Relaxed structures from a DFT study of these cases:
- MoCl5 adsorbed on a full inhibitor layer of benzotriazole (bound by benzotriazole → C6H4N3* + ½ H2; 5.0 per nm²) on bare TiN(100)
- the reaction MoCl5 → MoCl4* + Cl* at a full inhibitor layer of benzotriazole (bound by benzotriazole → C6H4N3* + ½ H2; 5.0 per nm²) on bare TiN(100)
- the reaction [C6H4N3]* + MoCl5 → Cl* + [C6H4N3]MoCl4* at a full inhibitor layer of benzotriazole (bound by benzotriazole → C6H4N3* + ½ H2; 5.0 per nm²) on bare TiN(100)
- MoCl5 adsorbed on a full inhibitor layer of benzotriazole (bound by benzotriazole → C6H4N3* + ½ H2; 5.0 per nm²), less one molecule per cell, on bare TiN(100)
- the reaction MoCl5 → MoCl4* + Cl* at a full inhibitor layer of benzotriazole (bound by benzotriazole → C6H4N3* + ½ H2; 5.0 per nm²), less one molecule per cell, on bare TiN(100)
- the reaction MoCl5 → MoCl5* (between the inhibitors) at a full inhibitor layer of benzotriazole (bound by benzotriazole → C6H4N3* + ½ H2; 5.0 per nm²), less one molecule per cell, on bare TiN(100)

They can include metastable forms and reference structures, such as a clean host or a free molecule. Learned potentials proposed many of the starting structures, and made any amorphous part.

A slab (C54Cl5H36MoN107Ti80, net moment 1.7 μB), relaxed in r2SCAN+rVV10 with the first 80 atoms held:
283
Lattice="13.3585 0 0 0 13.3585 0 0 0 30" pbc="T T F"
N 0 0 6
N 6.679 0 6
Ti 4.676 0.668 6
Ti 11.355 0.668 6
N 2.672 1.336 6
N 9.351 1.336 6
Ti 0.668 2.004 6
Ti 7.347 2.004 6
N 5.343 2.672 6
N 12.023 2.672 6
Ti 3.34 3.34 6
Ti 10.019 3.34 6
N 1.336 4.008 6
N 8.015 4.008 6
Ti 6.011 4.676 6
Ti 12.691 4.676 6
N 4.008 5.343 6
N 10.687 5.343 6
Ti 2.004 6.011 6
Ti 8.683 6.011 6
N 0 6.679 6
N 6.679 6.679 6
Ti 4.676 7.347 6
Ti 11.355 7.347 6
N 2.672 8.015 6
N 9.351 8.015 6
Ti 0.668 8.683 6
Ti 7.347 8.683 6
N 5.343 9.351 6
N 12.023 9.351 6
Ti 3.34 10.019 6
Ti 10.019 10.019 6
N 1.336 10.687 6
N 8.015 10.687 6
Ti 6.011 11.355 6
Ti 12.691 11.355 6
N 4.008 12.023 6
N 10.687 12.023 6
Ti 2.004 12.691 6
Ti 8.683 12.691 6
Ti 0 0 8.112
Ti 6.679 0 8.112
N 4.676 0.668 8.112
N 11.355 0.668 8.112
Ti 2.672 1.336 8.112
Ti 9.351 1.336 8.112
N 0.668 2.004 8.112
N 7.347 2.004 8.112
Ti 5.343 2.672 8.112
Ti 12.023 2.672 8.112
N 3.34 3.34 8.112
N 10.019 3.34 8.112
Ti 1.336 4.008 8.112
Ti 8.015 4.008 8.112
N 6.011 4.676 8.112
N 12.691 4.676 8.112
Ti 4.008 5.343 8.112
Ti 10.687 5.343 8.112
N 2.004 6.011 8.112
N 8.683 6.011 8.112
Ti 0 6.679 8.112
Ti 6.679 6.679 8.112
N 4.676 7.347 8.112
N 11.355 7.347 8.112
Ti 2.672 8.015 8.112
Ti 9.351 8.015 8.112
N 0.668 8.683 8.112
N 7.347 8.683 8.112
Ti 5.343 9.351 8.112
Ti 12.023 9.351 8.112
N 3.34 10.019 8.112
N 10.019 10.019 8.112
Ti 1.336 10.687 8.112
Ti 8.015 10.687 8.112
N 6.011 11.355 8.112
N 12.691 11.355 8.112
Ti 4.008 12.023 8.112
Ti 10.687 12.023 8.112
N 2.004 12.691 8.112
N 8.683 12.691 8.112
N 6.688 0.01 10.247
Ti 4.696 0.665 10.22
Ti 11.337 0.662 10.234
N 2.68 1.33 10.243
Ti 0.668 2.011 10.203
Ti 7.357 2.023 10.23
N 5.342 2.678 10.247
N 12.016 2.661 10.245
Ti 10.012 3.34 10.242
Ti 3.346 3.362 10.239
Ti 6.01 4.695 10.242
Ti 12.697 4.662 10.227
Ti 1.995 6.003 10.247
Ti 8.662 6.005 10.241
Ti 11.358 7.336 10.23
Ti 4.668 7.359 10.239
N 9.343 8.007 10.239
Ti 0.65 8.679 10.247
Ti 7.337 8.68 10.233
Ti 3.338 10.027 10.231
Ti 10.027 10.015 10.222
N 8.018 10.684 10.244
Ti 12.678 11.327 10.245
Ti 6.015 11.362 10.22
Ti 2.012 12.657 10.24
Ti 8.692 12.697 10.223
N 13.356 13.344 10.247
N 9.354 1.343 10.262
N 1.344 4.002 10.268
N 8.013 4.018 10.276
N 10.677 5.335 10.256
N 4.002 5.355 10.267
N 0.001 6.667 10.266
N 6.67 6.693 10.279
N 2.658 8.015 10.259
N 12.019 9.34 10.271
N 5.343 9.362 10.263
N 1.326 10.677 10.265
N 4.014 12.029 10.251
N 10.692 12.02 10.261
Ti 2.682 1.323 12.236
N 0.707 1.928 12.202
N 7.349 2.019 12.201
N 12.71 4.629 12.208
N 6.001 4.707 12.222
N 11.364 7.317 12.211
N 3.343 10.042 12.202
N 10.03 10.002 12.197
N 8.699 12.695 12.2
Ti 0.001 13.333 12.241
Ti 12.03 2.654 12.338
N 4.634 7.421 12.27
Ti 9.328 7.995 12.334
N 0.602 8.646 12.291
N 6.076 11.392 12.252
Ti 6.714 0.003 12.372
N 4.691 0.673 12.379
N 11.354 0.659 12.384
Ti 9.351 1.371 12.425
Ti 5.332 2.656 12.357
N 3.341 3.332 12.399
N 10.015 3.339 12.407
Ti 1.353 3.983 12.407
Ti 7.97 4.044 12.448
Ti 10.679 5.329 12.367
Ti 4.013 5.352 12.396
N 1.992 6.003 12.422
N 8.663 6.011 12.407
Ti 13.347 6.639 12.426
Ti 2.65 8.01 12.366
N 7.335 8.703 12.406
Ti 11.987 9.322 12.441
Ti 5.324 9.403 12.399
Ti 1.33 10.689 12.402
Ti 8.028 10.678 12.36
N 12.678 11.338 12.418
Ti 10.676 12.034 12.415
Ti 4.01 12.062 12.391
N 2.004 12.688 12.41
Ti 6.65 6.74 12.453
N 7.486 0.343 14.34
N 12.881 2.734 14.277
N 5.997 2.99 14.312
N 11.465 5.561 14.323
N 10.01 8.227 14.266
N 2.325 8.778 14.324
N 8.77 10.979 14.321
N 8.623 1.101 14.403
N 0.72 3.349 14.431
N 4.724 5.801 14.365
N 1.74 10.008 14.38
N 4.981 10.259 14.379
N 4.411 11.509 14.373
N 9.944 11.674 14.404
N 7.127 3.732 14.464
N 12.692 6.134 14.456
N 5.844 6.566 14.493
N 11.192 8.839 14.52
N 12.581 1.906 15.237
N 9.47 7.628 15.281
N 5.428 2.641 15.427
N 11.051 4.948 15.391
N 4.125 5.56 15.49
N 2.725 8.344 15.478
N 5.391 9.899 15.549
N 8.363 10.505 15.458
N 7.082 13.279 15.495
C 1.196 2.9 15.63
H 3.624 0.599 15.72
C 8.914 1.199 15.729
C 13.074 5.857 15.737
C 1.79 10.373 15.684
C 10.282 11.645 15.718
C 4.486 11.953 15.652
C 7.254 3.898 15.81
C 5.927 6.85 15.828
H 0.964 12.38 15.842
H 10.556 2.59 15.939
C 11.399 8.618 15.856
H 12.092 12.812 15.943
H 3.078 3.904 15.998
H 1.717 6.645 16.041
C 0.223 2.011 16.148
H 8.951 5.198 16.144
H 7.551 8.247 16.129
C 12.018 5.12 16.324
C 10.299 7.857 16.325
C 4.081 13.141 16.266
C 7.949 0.422 16.411
C 9.879 1.917 16.437
C 2.332 3.221 16.376
C 6.191 3.176 16.411
C 4.847 6.182 16.45
C 2.382 9.292 16.383
H 13.224 9.61 16.441
C 5.108 10.923 16.394
C 9.277 10.897 16.378
C 1.361 11.516 16.362
C 11.35 12.192 16.431
C 0.868 6.137 16.475
C 8.155 4.623 16.594
C 6.778 7.658 16.591
C 12.399 8.996 16.75
C 0.311 1.48 17.439
C 4.31 13.239 17.62
C 2.396 2.702 17.65
C 12.058 4.687 17.654
C 10.167 7.47 17.661
C 1.485 11.497 17.735
C 7.982 0.264 17.801
H 12.874 0.87 17.843
C 9.903 1.741 17.803
C 6.054 3.095 17.802
C 0.887 5.713 17.786
C 4.633 6.228 17.832
C 2.489 9.285 17.776
C 9.319 10.661 17.756
C 5.336 11.042 17.768
C 11.383 11.936 17.784
C 6.552 7.699 17.948
C 7.989 4.546 17.959
H 9.296 6.918 17.984
H 3.982 0.767 18.144
H 11.219 4.157 18.084
C 12.275 8.591 18.063
C 1.401 1.859 18.187
H 5.277 2.493 18.249
H 8.537 10.095 18.245
H 3.224 2.99 18.288
H 3.83 5.662 18.286
H 2.937 8.446 18.293
H 5.788 10.234 18.327
H 1.185 12.365 18.307
H 7.25 13.005 18.3
H 10.654 2.253 18.391
C 13.183 4.999 18.379
H 1.758 5.928 18.391
C 2.02 10.395 18.437
C 10.388 11.181 18.442
C 4.922 12.21 18.366
H 12.196 12.311 18.391
C 8.983 0.915 18.479
C 11.175 7.837 18.52
C 6.967 3.782 18.561
H 8.677 5.075 18.608
C 5.504 6.988 18.573
H 7.205 8.304 18.569
H 13.036 8.887 18.773
H 1.497 1.533 19.215
H 13.264 4.687 19.413
H 5.052 12.346 19.433
H 2.067 10.453 19.517
H 10.491 11.026 19.509
H 9.068 0.807 19.553
H 6.907 3.744 19.642
H 5.392 7.047 19.649
H 11.127 7.561 19.566
Cl 12.035 0.863 20.556
Cl 2.445 12.902 20.968
Cl 13.044 11.199 21.107
Mo 0.379 0.006 21.801
Cl 1.099 2.201 22.217
Cl 13.347 12.926 23.948

A slab (C54Cl5H36MoN107Ti80, net moment 1.7 μB), relaxed in r2SCAN+rVV10 with the first 80 atoms held:
283
Lattice="13.3585 0 0 0 13.3585 0 0 0 30" pbc="T T F"
N 0 0 6
N 6.679 0 6
Ti 4.676 0.668 6
Ti 11.355 0.668 6
N 2.672 1.336 6
N 9.351 1.336 6
Ti 0.668 2.004 6
Ti 7.347 2.004 6
N 5.343 2.672 6
N 12.023 2.672 6
Ti 3.34 3.34 6
Ti 10.019 3.34 6
N 1.336 4.008 6
N 8.015 4.008 6
Ti 6.011 4.676 6
Ti 12.691 4.676 6
N 4.008 5.343 6
N 10.687 5.343 6
Ti 2.004 6.011 6
Ti 8.683 6.011 6
N 0 6.679 6
N 6.679 6.679 6
Ti 4.676 7.347 6
Ti 11.355 7.347 6
N 2.672 8.015 6
N 9.351 8.015 6
Ti 0.668 8.683 6
Ti 7.347 8.683 6
N 5.343 9.351 6
N 12.023 9.351 6
Ti 3.34 10.019 6
Ti 10.019 10.019 6
N 1.336 10.687 6
N 8.015 10.687 6
Ti 6.011 11.355 6
Ti 12.691 11.355 6
N 4.008 12.023 6
N 10.687 12.023 6
Ti 2.004 12.691 6
Ti 8.683 12.691 6
Ti 0 0 8.112
Ti 6.679 0 8.112
N 4.676 0.668 8.112
N 11.355 0.668 8.112
Ti 2.672 1.336 8.112
Ti 9.351 1.336 8.112
N 0.668 2.004 8.112
N 7.347 2.004 8.112
Ti 5.343 2.672 8.112
Ti 12.023 2.672 8.112
N 3.34 3.34 8.112
N 10.019 3.34 8.112
Ti 1.336 4.008 8.112
Ti 8.015 4.008 8.112
N 6.011 4.676 8.112
N 12.691 4.676 8.112
Ti 4.008 5.343 8.112
Ti 10.687 5.343 8.112
N 2.004 6.011 8.112
N 8.683 6.011 8.112
Ti 0 6.679 8.112
Ti 6.679 6.679 8.112
N 4.676 7.347 8.112
N 11.355 7.347 8.112
Ti 2.672 8.015 8.112
Ti 9.351 8.015 8.112
N 0.668 8.683 8.112
N 7.347 8.683 8.112
Ti 5.343 9.351 8.112
Ti 12.023 9.351 8.112
N 3.34 10.019 8.112
N 10.019 10.019 8.112
Ti 1.336 10.687 8.112
Ti 8.015 10.687 8.112
N 6.011 11.355 8.112
N 12.691 11.355 8.112
Ti 4.008 12.023 8.112
Ti 10.687 12.023 8.112
N 2.004 12.691 8.112
N 8.683 12.691 8.112
N 6.688 0.009 10.249
Ti 4.696 0.664 10.222
Ti 11.337 0.662 10.234
N 2.68 1.33 10.244
Ti 0.669 2.01 10.203
Ti 7.357 2.022 10.23
N 5.342 2.678 10.248
N 12.016 2.661 10.245
Ti 10.011 3.34 10.241
Ti 3.346 3.362 10.24
Ti 6.011 4.694 10.242
Ti 12.698 4.662 10.226
Ti 1.996 6.003 10.247
Ti 8.663 6.005 10.241
Ti 11.359 7.336 10.229
Ti 4.668 7.358 10.238
N 9.344 8.006 10.238
Ti 0.651 8.68 10.247
Ti 7.337 8.68 10.233
Ti 3.338 10.027 10.232
Ti 10.028 10.016 10.222
N 8.018 10.684 10.243
Ti 12.68 11.327 10.246
Ti 6.015 11.363 10.22
Ti 2.013 12.657 10.243
Ti 8.691 12.698 10.223
N 13.357 13.343 10.248
N 9.354 1.343 10.262
N 1.345 4.002 10.268
N 8.013 4.017 10.275
N 10.678 5.335 10.256
N 4.003 5.354 10.267
N 0.002 6.667 10.265
N 6.671 6.693 10.279
N 2.659 8.015 10.259
N 12.02 9.34 10.27
N 5.343 9.361 10.262
N 1.327 10.678 10.267
N 4.014 12.029 10.254
N 10.692 12.02 10.261
Ti 2.683 1.323 12.238
N 0.708 1.927 12.2
N 7.35 2.018 12.202
N 12.71 4.628 12.206
N 6.002 4.706 12.222
N 11.364 7.316 12.21
N 3.344 10.042 12.204
N 10.031 10.001 12.195
N 8.699 12.694 12.201
Ti 0.001 13.334 12.243
Ti 12.028 2.654 12.336
N 4.635 7.42 12.27
Ti 9.327 7.995 12.332
N 0.604 8.647 12.293
N 6.077 11.393 12.251
Ti 6.716 0.004 12.377
N 4.692 0.673 12.382
N 11.354 0.659 12.382
Ti 9.351 1.371 12.427
Ti 5.333 2.657 12.36
N 3.342 3.332 12.4
N 10.016 3.339 12.406
Ti 1.352 3.985 12.405
Ti 7.972 4.045 12.447
Ti 10.681 5.329 12.366
Ti 4.014 5.353 12.397
N 1.993 6.003 12.422
N 8.664 6.012 12.407
Ti 13.349 6.641 12.422
Ti 2.65 8.011 12.368
N 7.335 8.702 12.404
Ti 11.988 9.322 12.44
Ti 5.325 9.4 12.397
Ti 1.33 10.687 12.407
Ti 8.026 10.678 12.357
N 12.678 11.337 12.419
Ti 10.676 12.033 12.415
Ti 4.012 12.06 12.398
N 2.005 12.688 12.411
Ti 6.651 6.739 12.452
N 7.493 0.344 14.348
N 12.883 2.728 14.274
N 6.005 2.991 14.315
N 11.474 5.558 14.325
N 10.01 8.227 14.267
N 2.328 8.777 14.33
N 8.769 10.976 14.315
N 8.628 1.107 14.405
N 0.719 3.349 14.425
N 4.727 5.803 14.366
N 1.74 10.005 14.392
N 4.992 10.249 14.376
N 4.423 11.499 14.382
N 9.943 11.668 14.405
N 7.133 3.737 14.461
N 12.701 6.132 14.452
N 5.846 6.567 14.494
N 11.196 8.835 14.511
N 12.604 1.875 15.22
N 9.482 7.622 15.284
N 5.456 2.621 15.434
N 11.071 4.934 15.391
N 8.364 10.485 15.446
N 4.14 5.545 15.493
N 2.749 8.347 15.479
N 5.419 9.882 15.538
N 7.11 13.263 15.505
C 1.215 2.878 15.607
C 8.939 1.189 15.728
C 13.096 5.843 15.726
C 1.809 10.374 15.695
C 10.283 11.62 15.719
C 4.517 11.936 15.663
H 3.652 0.579 15.758
C 7.278 3.886 15.807
C 5.941 6.836 15.831
C 11.42 8.601 15.841
H 10.573 2.59 15.93
H 0.964 12.372 15.867
H 3.094 3.889 15.971
H 1.74 6.635 16.017
H 12.089 12.788 15.96
C 0.256 1.971 16.12
H 8.967 5.201 16.13
H 7.561 8.236 16.133
C 2.359 3.191 16.343
C 12.047 5.098 16.316
C 10.324 7.842 16.32
C 4.119 13.118 16.292
C 7.989 0.399 16.415
C 9.911 1.902 16.429
C 6.231 3.149 16.414
C 2.418 9.297 16.386
H 13.271 9.558 16.396
C 5.149 10.901 16.392
C 9.278 10.863 16.37
C 1.38 11.513 16.381
C 11.349 12.161 16.439
C 0.898 6.118 16.453
C 4.869 6.158 16.454
C 8.185 4.611 16.585
C 6.796 7.638 16.596
C 12.442 8.956 16.717
C 0.374 1.408 17.394
C 2.453 2.635 17.6
C 12.103 4.65 17.64
C 4.364 13.205 17.644
C 10.213 7.443 17.655
C 9.319 10.612 17.744
C 8.051 0.216 17.802
H 12.951 0.778 17.796
C 9.965 1.701 17.791
C 6.12 3.044 17.805
C 0.933 5.679 17.759
C 4.67 6.181 17.84
C 2.561 9.298 17.777
C 5.395 11.011 17.764
C 1.535 11.501 17.751
C 11.379 11.89 17.79
C 8.044 4.511 17.951
H 9.341 6.898 17.989
C 6.584 7.66 17.956
C 12.344 8.528 18.024
C 1.477 1.766 18.132
H 11.27 4.114 18.074
H 4.038 0.727 18.179
H 3.297 2.908 18.223
H 8.536 10.043 18.227
H 5.359 2.425 18.257
H 3.875 5.605 18.294
H 3.034 8.466 18.284
H 5.851 10.198 18.311
H 1.245 12.366 18.332
H 7.335 12.942 18.305
H 10.726 2.203 18.374
C 13.236 4.956 18.354
H 1.81 5.892 18.356
C 2.103 10.41 18.444
C 10.384 11.127 18.44
C 4.985 12.172 18.377
H 12.193 12.271 18.393
C 9.065 0.856 18.472
C 11.242 7.788 18.497
C 7.041 3.727 18.559
H 8.738 5.038 18.596
C 5.547 6.935 18.582
H 7.239 8.259 18.579
H 13.136 8.789 18.714
H 1.591 1.384 19.14
H 13.328 4.635 19.385
H 5.12 12.299 19.444
H 9.182 0.719 19.541
H 11.212 7.501 19.541
H 2.19 10.484 19.52
H 10.467 10.968 19.508
H 7.005 3.666 19.64
H 5.447 6.977 19.661
Cl 12.307 1.168 20.553
Cl 12.907 10.592 20.941
Cl 1.735 12.97 21.193
Mo 12.803 12.689 21.8
Cl 10.501 12.385 22.165
Cl 13.252 12.969 23.965

A slab (C54H36N107Ti80), relaxed in r2SCAN+rVV10 with the first 80 atoms held:
277
Lattice="13.3585 0 0 0 13.3585 0 0 0 27.5" pbc="T T F"
N 0 0 6
N 6.679 0 6
Ti 4.676 0.668 6
Ti 11.355 0.668 6
N 2.672 1.336 6
N 9.351 1.336 6
Ti 0.668 2.004 6
Ti 7.347 2.004 6
N 5.343 2.672 6
N 12.023 2.672 6
Ti 3.34 3.34 6
Ti 10.019 3.34 6
N 1.336 4.008 6
N 8.015 4.008 6
Ti 6.011 4.676 6
Ti 12.691 4.676 6
N 4.008 5.343 6
N 10.687 5.343 6
Ti 2.004 6.011 6
Ti 8.683 6.011 6
N 0 6.679 6
N 6.679 6.679 6
Ti 4.676 7.347 6
Ti 11.355 7.347 6
N 2.672 8.015 6
N 9.351 8.015 6
Ti 0.668 8.683 6
Ti 7.347 8.683 6
N 5.343 9.351 6
N 12.023 9.351 6
Ti 3.34 10.019 6
Ti 10.019 10.019 6
N 1.336 10.687 6
N 8.015 10.687 6
Ti 6.011 11.355 6
Ti 12.691 11.355 6
N 4.008 12.023 6
N 10.687 12.023 6
Ti 2.004 12.691 6
Ti 8.683 12.691 6
Ti 0 0 8.112
Ti 6.679 0 8.112
N 4.676 0.668 8.112
N 11.355 0.668 8.112
Ti 2.672 1.336 8.112
Ti 9.351 1.336 8.112
N 0.668 2.004 8.112
N 7.347 2.004 8.112
Ti 5.343 2.672 8.112
Ti 12.023 2.672 8.112
N 3.34 3.34 8.112
N 10.019 3.34 8.112
Ti 1.336 4.008 8.112
Ti 8.015 4.008 8.112
N 6.011 4.676 8.112
N 12.691 4.676 8.112
Ti 4.008 5.343 8.112
Ti 10.687 5.343 8.112
N 2.004 6.011 8.112
N 8.683 6.011 8.112
Ti 0 6.679 8.112
Ti 6.679 6.679 8.112
N 4.676 7.347 8.112
N 11.355 7.347 8.112
Ti 2.672 8.015 8.112
Ti 9.351 8.015 8.112
N 0.668 8.683 8.112
N 7.347 8.683 8.112
Ti 5.343 9.351 8.112
Ti 12.023 9.351 8.112
N 3.34 10.019 8.112
N 10.019 10.019 8.112
Ti 1.336 10.687 8.112
Ti 8.015 10.687 8.112
N 6.011 11.355 8.112
N 12.691 11.355 8.112
Ti 4.008 12.023 8.112
Ti 10.687 12.023 8.112
N 2.004 12.691 8.112
N 8.683 12.691 8.112
N 6.688 0.009 10.247
Ti 4.697 0.665 10.223
Ti 11.337 0.664 10.236
N 2.68 1.33 10.243
Ti 0.668 2.01 10.204
Ti 7.356 2.023 10.229
N 5.343 2.678 10.246
N 12.017 2.661 10.244
Ti 10.013 3.341 10.246
Ti 3.347 3.362 10.241
Ti 6.01 4.694 10.241
Ti 12.697 4.662 10.227
Ti 8.663 6.006 10.244
Ti 11.357 7.335 10.23
Ti 4.668 7.358 10.239
N 9.343 8.007 10.237
Ti 0.652 8.679 10.246
Ti 7.338 8.681 10.236
Ti 3.338 10.026 10.23
Ti 10.026 10.015 10.222
N 8.018 10.684 10.243
Ti 12.679 11.328 10.248
Ti 6.016 11.363 10.221
Ti 2.013 12.657 10.241
Ti 8.691 12.697 10.223
N 13.357 13.344 10.246
N 9.354 1.343 10.261
N 1.345 4.002 10.267
N 8.014 4.018 10.275
N 10.678 5.335 10.255
N 4.002 5.354 10.265
Ti 1.996 6.003 10.251
N 0.002 6.667 10.264
N 6.67 6.693 10.278
N 2.659 8.014 10.257
N 12.019 9.34 10.269
N 5.343 9.361 10.26
N 1.327 10.678 10.263
N 4.014 12.028 10.251
N 10.692 12.02 10.26
Ti 2.684 1.323 12.235
N 0.706 1.932 12.207
N 7.35 2.018 12.205
N 12.71 4.629 12.212
N 6.002 4.706 12.225
N 11.363 7.318 12.214
N 3.342 10.041 12.206
N 10.03 10.004 12.2
N 8.7 12.695 12.205
Ti 0.001 13.333 12.239
Ti 12.032 2.653 12.335
N 4.636 7.417 12.273
Ti 9.327 7.996 12.328
N 0.607 8.648 12.296
N 6.074 11.392 12.255
Ti 6.716 0.004 12.367
N 4.692 0.672 12.383
N 11.356 0.66 12.386
Ti 9.351 1.373 12.415
Ti 5.333 2.656 12.353
N 3.342 3.331 12.401
N 10.016 3.34 12.411
Ti 1.353 3.982 12.398
Ti 7.973 4.045 12.437
Ti 10.68 5.329 12.362
Ti 4.013 5.354 12.392
N 1.994 6.003 12.426
N 8.665 6.013 12.409
Ti 13.351 6.641 12.411
Ti 6.649 6.739 12.442
Ti 2.649 8.012 12.36
N 7.335 8.703 12.408
Ti 11.989 9.323 12.425
Ti 5.327 9.4 12.389
Ti 1.329 10.687 12.393
Ti 8.028 10.678 12.352
N 12.679 11.338 12.42
Ti 10.677 12.034 12.404
Ti 4.011 12.059 12.384
N 2.005 12.689 12.411
N 12.882 2.72 14.297
N 5.999 2.989 14.322
N 11.473 5.558 14.336
N 10.004 8.224 14.276
N 2.332 8.782 14.339
N 8.774 10.975 14.332
N 7.493 0.34 14.354
N 8.62 1.107 14.411
N 4.72 5.796 14.378
N 1.74 10.005 14.393
N 4.989 10.252 14.385
N 4.419 11.497 14.382
N 9.941 11.672 14.417
N 0.717 3.334 14.452
N 7.124 3.734 14.468
N 12.7 6.129 14.454
N 5.833 6.565 14.504
N 11.188 8.828 14.527
N 12.574 1.9 15.264
N 9.46 7.63 15.292
N 5.441 2.631 15.443
N 11.066 4.955 15.412
N 4.129 5.541 15.505
N 2.746 8.354 15.492
N 8.368 10.491 15.466
N 7.103 13.264 15.511
N 5.411 9.891 15.551
H 3.657 0.595 15.725
C 8.924 1.201 15.733
C 1.189 2.891 15.654
C 13.095 5.859 15.73
C 1.797 10.377 15.694
C 10.281 11.637 15.729
C 4.507 11.945 15.657
C 7.262 3.898 15.811
C 5.923 6.843 15.838
H 0.96 12.38 15.847
H 10.539 2.625 15.932
C 11.398 8.602 15.859
H 3.082 3.882 16.013
H 1.749 6.636 15.997
H 12.079 12.822 15.96
H 8.951 5.213 16.127
H 7.537 8.252 16.131
C 0.214 2.009 16.175
C 12.044 5.131 16.334
C 10.294 7.853 16.333
C 4.114 13.136 16.271
C 7.975 0.411 16.421
C 9.883 1.934 16.434
C 2.333 3.202 16.394
C 6.211 3.169 16.421
C 0.903 6.138 16.447
C 2.405 9.307 16.394
H 13.257 9.543 16.423
C 5.137 10.916 16.397
C 9.282 10.881 16.386
C 1.369 11.523 16.369
C 11.346 12.19 16.444
C 4.852 6.165 16.463
C 8.166 4.63 16.586
C 6.772 7.655 16.598
C 12.417 8.955 16.743
C 0.315 1.464 17.46
C 4.363 13.242 17.62
C 2.414 2.665 17.66
C 12.1 4.712 17.667
C 10.17 7.462 17.669
C 1.517 11.521 17.739
C 8.028 0.246 17.809
C 9.925 1.754 17.799
C 6.093 3.082 17.812
C 0.938 5.728 17.761
C 4.651 6.2 17.849
C 2.537 9.314 17.784
C 9.333 10.629 17.76
C 5.384 11.043 17.766
C 11.384 11.923 17.795
H 12.881 0.844 17.856
C 8.018 4.548 17.952
H 9.293 6.922 17.997
C 6.558 7.69 17.957
H 4.054 0.782 18.135
H 11.262 4.192 18.111
C 12.306 8.535 18.051
C 1.422 1.817 18.196
H 8.56 10.047 18.244
H 5.327 2.472 18.267
H 3.261 2.935 18.281
H 3.859 5.621 18.305
H 1.821 5.943 18.349
H 3.009 8.486 18.298
H 5.845 10.236 18.32
H 1.227 12.402 18.295
H 7.312 12.973 18.313
H 10.67 2.286 18.378
C 13.236 5.028 18.373
C 2.073 10.431 18.44
C 10.401 11.15 18.447
C 4.981 12.215 18.363
H 12.202 12.309 18.391
C 9.026 0.909 18.479
C 11.196 7.803 18.517
C 7.011 3.774 18.563
H 8.71 5.082 18.593
C 5.522 6.966 18.586
H 7.21 8.298 18.575
H 13.099 8.789 18.743
H 1.537 1.447 19.209
H 13.326 4.733 19.412
H 5.135 12.359 19.427
H 2.165 10.498 19.518
H 10.498 10.971 19.511
H 9.117 0.8 19.553
H 6.964 3.731 19.644
H 11.158 7.51 19.56
H 5.419 7.015 19.665
